Relaxed structures from a DFT study of the reaction MoF* → Mo* + F* on Mo(110) precovered with 8.9 C per nm²

They can include metastable forms and reference structures, such as a clean host or a free molecule. Learned potentials proposed many of the starting structures, and made any amorphous part.

A slab (C10Mo64), relaxed in rev-vdW-DF2 with the first 32 atoms held:
74
Lattice="10.9074 0 0 -3.6358 10.2836 0 0 0 25" pbc="T T F"
Mo 0 0 6
Mo 2.727 0 6
Mo 5.454 0 6
Mo 8.181 0 6
Mo -0.909 2.571 6
Mo 1.818 2.571 6
Mo 4.545 2.571 6
Mo 7.272 2.571 6
Mo -1.818 5.142 6
Mo 0.909 5.142 6
Mo 3.636 5.142 6
Mo 6.363 5.142 6
Mo -2.727 7.713 6
Mo 0 7.713 6
Mo 2.727 7.713 6
Mo 5.454 7.713 6
Mo 0.909 1.285 8.226
Mo 3.636 1.285 8.226
Mo 6.363 1.285 8.226
Mo 9.089 1.285 8.226
Mo 0 3.856 8.226
Mo 2.727 3.856 8.226
Mo 5.454 3.856 8.226
Mo 8.181 3.856 8.226
Mo -0.909 6.427 8.226
Mo 1.818 6.427 8.226
Mo 4.545 6.427 8.226
Mo 7.272 6.427 8.226
Mo -1.818 8.998 8.226
Mo 0.909 8.998 8.226
Mo 3.636 8.998 8.226
Mo 6.363 8.998 8.226
Mo 5.417 0.042 10.293
Mo 2.738 0.025 10.382
Mo 1.766 2.555 10.405
Mo 7.248 2.556 10.416
Mo 3.58 5.146 10.444
Mo 6.357 5.076 10.431
Mo -3.564 10.221 10.366
Mo 4.516 2.586 10.467
Mo 0.922 5.174 10.505
Mo -2.706 7.713 10.46
Mo 0.007 7.724 10.525
Mo 9.92 2.532 10.597
Mo -1.798 5.152 10.57
Mo 5.514 7.635 10.64
Mo 2.783 7.734 10.552
Mo 4.565 10.259 10.592
C 9.733 0.832 11.845
C 5.831 3.444 11.941
C 3.021 9.543 11.882
Mo 3.642 1.233 12.593
Mo 6.296 1.254 12.566
Mo 2.718 3.493 12.645
Mo 1.052 9.085 12.575
Mo -1.748 9.188 12.608
Mo 0.812 1.346 12.652
Mo -0.034 4.004 12.729
Mo 5.066 5.468 12.732
Mo 6.439 9.24 12.701
Mo 7.735 3.814 12.771
C -1.673 5.241 12.767
Mo 7.663 6.639 12.755
Mo 2.267 5.96 12.971
C 5.654 7.396 13.019
Mo 3.713 8.108 13.101
Mo -0.375 6.807 13.188
Mo 9.017 1.634 13.576
C 1.56 7.626 13.826
C -2.056 7.764 13.903
Mo 5.207 3.219 13.981
C 3.608 4.707 14.004
C -0.23 2.435 14.056
C 7.115 2.323 14.171
